Relaxed structures from a DFT study of these cases:
- HfCl4 adsorbed on a full inhibitor layer of CF3COOH (bound by CF3COOH → C2O2F3* + ½ H2; 6.1 per nm²) on bare Cu(111)
- the reaction [C2F3O2]* + HfCl4 → Cl* + [C2F3O2]HfCl3* at a full inhibitor layer of CF3COOH (bound by CF3COOH → C2O2F3* + ½ H2; 6.1 per nm²) on bare Cu(111)
- the reaction HfCl4 → HfCl3* + Cl* at a full inhibitor layer of CF3COOH (bound by CF3COOH → C2O2F3* + ½ H2; 6.1 per nm²) on bare Cu(111)
- HfCl4 adsorbed on a full inhibitor layer of CF3COOH (bound by CF3COOH → C2O2F3* + ½ H2; 6.1 per nm²), less one molecule per cell, on bare Cu(111)
- the reaction HfCl4 → HfCl3* + Cl* at a full inhibitor layer of CF3COOH (bound by CF3COOH → C2O2F3* + ½ H2; 6.1 per nm²), less one molecule per cell, on bare Cu(111)
- the reaction [C2F3O2]* + HfCl4 → Cl* + [C2F3O2]HfCl3* at a full inhibitor layer of CF3COOH (bound by CF3COOH → C2O2F3* + ½ H2; 6.1 per nm²), less one molecule per cell, on bare Cu(111)

They can include metastable forms and reference structures, such as a clean host or a free molecule. Learned potentials proposed many of the starting structures, and made any amorphous part.

A slab (C16Cl4Cu108F24HfO16), relaxed in r2SCAN+rVV10 with the first 54 atoms held:
169
Lattice="13.0813 0 0 -6.5407 11.3288 0 0 0 30" pbc="T T F"
Cu 2.907 0 6
Cu 7.267 0 6
Cu 11.628 0 6
Cu 0.727 1.259 6
Cu 5.087 1.259 6
Cu 9.448 1.259 6
Cu -1.454 2.518 6
Cu 2.907 2.518 6
Cu 7.267 2.518 6
Cu 0.727 3.776 6
Cu 5.087 3.776 6
Cu 9.448 3.776 6
Cu -1.454 5.035 6
Cu 2.907 5.035 6
Cu 7.267 5.035 6
Cu -3.634 6.294 6
Cu 0.727 6.294 6
Cu 5.087 6.294 6
Cu -1.454 7.553 6
Cu 2.907 7.553 6
Cu 7.267 7.553 6
Cu -3.634 8.811 6
Cu 0.727 8.811 6
Cu 5.087 8.811 6
Cu -5.814 10.07 6
Cu -1.453 10.07 6
Cu 2.907 10.07 6
Cu 1.454 0 8.056
Cu 5.814 0 8.056
Cu 10.174 0 8.056
Cu -0.727 1.259 8.056
Cu 3.634 1.259 8.056
Cu 7.994 1.259 8.056
Cu 1.454 2.518 8.056
Cu 5.814 2.518 8.056
Cu 10.174 2.518 8.056
Cu -0.727 3.776 8.056
Cu 3.634 3.776 8.056
Cu 7.994 3.776 8.056
Cu -2.907 5.035 8.056
Cu 1.454 5.035 8.056
Cu 5.814 5.035 8.056
Cu -0.727 6.294 8.056
Cu 3.634 6.294 8.056
Cu 7.994 6.294 8.056
Cu -2.907 7.553 8.056
Cu 1.454 7.553 8.056
Cu 5.814 7.553 8.056
Cu -5.087 8.811 8.056
Cu -0.727 8.811 8.056
Cu 3.634 8.811 8.056
Cu -2.907 10.07 8.056
Cu 1.454 10.07 8.056
Cu 5.814 10.07 8.056
Cu 2.152 1.259 10.113
Cu 6.539 1.261 10.096
Cu 10.884 1.266 10.105
Cu -0.007 2.495 10.127
Cu 4.342 2.512 10.089
Cu 8.691 2.472 10.116
Cu 2.18 3.758 10.119
Cu 6.531 3.758 10.127
Cu 10.893 3.759 10.067
Cu 0.002 5.016 10.121
Cu 4.358 5.039 10.087
Cu 8.705 5.034 10.089
Cu -2.169 6.261 10.101
Cu 2.163 6.279 10.149
Cu 6.533 6.268 10.08
Cu -0.009 7.538 10.132
Cu 4.321 7.543 10.084
Cu 8.73 7.533 10.073
Cu -2.177 8.802 10.106
Cu 6.524 8.808 10.087
Cu -4.376 10.027 10.1
Cu -0.013 10.041 10.115
Cu 4.339 10.042 10.1
Cu -2.184 11.308 10.069
Cu 2.191 11.304 10.117
Cu 6.545 11.312 10.092
Cu 2.164 8.803 10.171
Cu 9.396 3.755 12.026
Cu 7.3 7.541 12.032
Cu -3.649 11.285 12.036
Cu 5.076 11.313 12.041
Cu 7.255 0.005 12.07
Cu 5.087 1.241 12.061
Cu 11.585 2.506 12.133
Cu 0.793 3.741 12.129
Cu 5.066 3.786 12.108
Cu -1.493 4.977 12.121
Cu 2.928 5.021 12.133
Cu 7.254 5.045 12.146
Cu 9.425 6.232 12.121
Cu 5.107 6.324 12.07
Cu -1.472 7.528 12.124
Cu -3.649 8.802 12.143
Cu 5.084 8.816 12.099
Cu 0.676 1.212 12.189
Cu 9.426 1.264 12.195
Cu 2.922 2.404 12.164
Cu 7.212 2.501 12.232
Cu 0.684 6.265 12.178
Cu 2.863 7.525 12.185
Cu 0.679 8.84 12.198
Cu 7.259 10.027 12.16
Cu -1.482 10.091 12.161
Cu 2.906 10.075 12.214
O 5.311 7.552 13.795
O -1.499 3.77 13.875
O 4.066 4.47 13.893
Cl -2.974 7.435 13.966
O 0.732 3.742 14.119
O 7.404 5.051 14.112
O -5.645 10.087 14.136
O 0.427 0.962 14.173
O 9.689 1.183 14.165
O 3.219 2.408 14.173
O 7.187 2.81 14.207
O 0.404 6.444 14.152
O 3.115 7.402 14.214
O 0.483 8.698 14.186
O 3.273 10.262 14.175
O -1.719 10.663 14.166
C 3.635 3.495 14.593
C -0.423 3.757 14.56
C 4.295 7.512 14.565
C 9.808 0.068 14.714
C 7.418 3.94 14.694
C 0.453 7.561 14.704
C -5.761 11.205 14.689
F 7.16 0.199 15.423
C -1.509 10.491 15.36
C 5.999 0.134 16.064
F 2.611 0.233 16.052
F 5.449 1.338 16.114
C -0.636 3.766 16.086
C 3.685 3.758 16.114
F 9.256 3.98 16.114
C 4.652 7.626 16.061
O -2.047 9.618 16.114
C -5.25 11.277 16.144
C 10.031 0.075 16.245
C 7.912 3.983 16.161
C 0.454 7.536 16.249
F 5.342 8.753 16.262
F -1.37 2.717 16.45
F -1.291 4.881 16.436
F 3.057 4.905 16.386
F 5.421 6.597 16.418
F 11.356 0.045 16.477
F 4.966 3.89 16.495
F 0.517 3.731 16.745
F -0.871 7.418 16.686
F 9.529 1.159 16.82
F 3.133 2.786 16.82
F 7.524 5.088 16.789
F 1.096 6.517 16.757
F 3.571 7.642 16.834
F 0.91 8.67 16.756
F -5.377 10.115 16.78
F 2.946 10.332 16.821
F 0.724 0.904 16.861
F 7.514 2.93 16.869
F -0.304 11.057 17.336
Cl -3.696 7.36 18.123
Hf -2.14 9.038 18.071
Cl -3.151 10.836 19.077
Cl -0.462 8.535 19.576

A slab (C16Cu108F24O16), relaxed in r2SCAN+rVV10 with the first 54 atoms held:
164
Lattice="13.0813 0 0 -6.5407 11.3288 0 0 0 25" pbc="T T F"
Cu 2.907 0 6
Cu 7.267 0 6
Cu 11.628 0 6
Cu 0.727 1.259 6
Cu 5.087 1.259 6
Cu 9.448 1.259 6
Cu -1.454 2.518 6
Cu 2.907 2.518 6
Cu 7.267 2.518 6
Cu 0.727 3.776 6
Cu 5.087 3.776 6
Cu 9.448 3.776 6
Cu -1.454 5.035 6
Cu 2.907 5.035 6
Cu 7.267 5.035 6
Cu -3.634 6.294 6
Cu 0.727 6.294 6
Cu 5.087 6.294 6
Cu -1.454 7.553 6
Cu 2.907 7.553 6
Cu 7.267 7.553 6
Cu -3.634 8.811 6
Cu 0.727 8.811 6
Cu 5.087 8.811 6
Cu -5.814 10.07 6
Cu -1.453 10.07 6
Cu 2.907 10.07 6
Cu 1.454 0 8.056
Cu 5.814 0 8.056
Cu 10.174 0 8.056
Cu -0.727 1.259 8.056
Cu 3.634 1.259 8.056
Cu 7.994 1.259 8.056
Cu 1.454 2.518 8.056
Cu 5.814 2.518 8.056
Cu 10.174 2.518 8.056
Cu -0.727 3.776 8.056
Cu 3.634 3.776 8.056
Cu 7.994 3.776 8.056
Cu -2.907 5.035 8.056
Cu 1.454 5.035 8.056
Cu 5.814 5.035 8.056
Cu -0.727 6.294 8.056
Cu 3.634 6.294 8.056
Cu 7.994 6.294 8.056
Cu -2.907 7.553 8.056
Cu 1.454 7.553 8.056
Cu 5.814 7.553 8.056
Cu -5.087 8.811 8.056
Cu -0.727 8.811 8.056
Cu 3.634 8.811 8.056
Cu -2.907 10.07 8.056
Cu 1.454 10.07 8.056
Cu 5.814 10.07 8.056
Cu 6.515 1.266 10.119
Cu 10.884 1.254 10.109
Cu -0.006 2.494 10.145
Cu 4.343 2.515 10.134
Cu 8.685 2.469 10.122
Cu 10.879 3.747 10.063
Cu 2.153 3.752 10.098
Cu -0.015 5.012 10.106
Cu 4.365 5.028 10.098
Cu 8.69 5.013 10.073
Cu -2.173 6.261 10.096
Cu 2.15 6.295 10.097
Cu 6.534 6.268 10.104
Cu 4.339 7.539 10.092
Cu 8.712 7.543 10.065
Cu -0.004 7.553 10.103
Cu -2.176 8.777 10.089
Cu 2.186 8.807 10.142
Cu 6.536 8.817 10.107
Cu -0.012 10.048 10.096
Cu 4.356 10.036 10.104
Cu -4.359 10.075 10.124
Cu -6.527 11.315 10.104
Cu -2.184 11.307 10.096
Cu 2.19 11.304 10.112
Cu 2.171 1.249 10.157
Cu 6.519 3.762 10.159
Cu 9.376 3.762 12.041
Cu 2.881 5.053 12.042
Cu 5.081 1.23 12.132
Cu 11.569 2.492 12.135
Cu -1.556 4.966 12.101
Cu 0.674 6.277 12.129
Cu 5.112 6.307 12.106
Cu 9.434 6.285 12.074
Cu 7.329 7.542 12.073
Cu -3.622 8.75 12.093
Cu 0.752 8.846 12.135
Cu 5.114 8.794 12.13
Cu -1.462 9.953 12.107
Cu 0.706 11.315 12.062
Cu 5.096 11.304 12.054
Cu 0.673 1.236 12.208
Cu 9.423 1.243 12.188
Cu 2.862 2.538 12.157
Cu 7.215 2.487 12.22
Cu 0.719 3.803 12.168
Cu 5.041 3.811 12.195
Cu 7.282 5.054 12.181
Cu -1.479 7.462 12.151
Cu 2.865 7.496 12.153
Cu -5.785 10.031 12.192
Cu 2.947 10.059 12.189
Cu -3.611 11.299 12.156
O -1.704 3.748 13.85
O 5.241 7.532 13.841
O 4.067 0.515 13.864
O -0.407 6.866 13.909
O 2.847 2.807 14.098
O 4.643 4.157 14.132
O 7.531 4.939 14.124
O 0.761 8.77 14.113
O 3.303 10.208 14.142
O 0.475 1.027 14.189
O 9.58 1.115 14.151
O 7.197 2.711 14.179
O 0.497 4.037 14.153
O 3.046 7.201 14.152
O -1.816 9.73 14.174
O -5.575 10.158 14.155
C -1.924 10.913 14.532
C -0.655 3.876 14.57
C 4.195 7.415 14.564
C 0.151 7.8 14.577
C 9.733 0.002 14.698
C 3.684 3.534 14.662
C 7.418 3.828 14.698
C -5.743 11.268 14.718
F 6.655 0.01 15.571
C 5.332 0.008 15.836
C -0.907 3.824 16.092
C 4.447 7.556 16.08
C 0.036 7.659 16.109
C 9.863 0.006 16.239
F 4.983 1.229 16.219
C 3.477 3.772 16.175
C 7.696 3.846 16.22
C -5.414 11.281 16.232
F 2.82 4.935 16.317
F 5.112 8.69 16.308
F -4.066 11.291 16.348
F 11.496 2.714 16.388
F 9.029 3.801 16.376
F 11.174 0.028 16.544
F -1.638 4.883 16.451
F 0.608 6.512 16.487
F 5.201 6.538 16.496
F -1.253 7.632 16.461
F 2.758 2.809 16.733
F 0.633 8.659 16.739
F 0.65 1.024 16.842
F 9.286 1.069 16.779
F 7.164 2.799 16.839
F 0.224 3.828 16.779
F 4.639 3.866 16.817
F 7.252 4.96 16.791
F 3.316 7.57 16.769
F -5.861 10.191 16.842
F 2.784 10.243 16.77
F -1.443 10.485 16.824
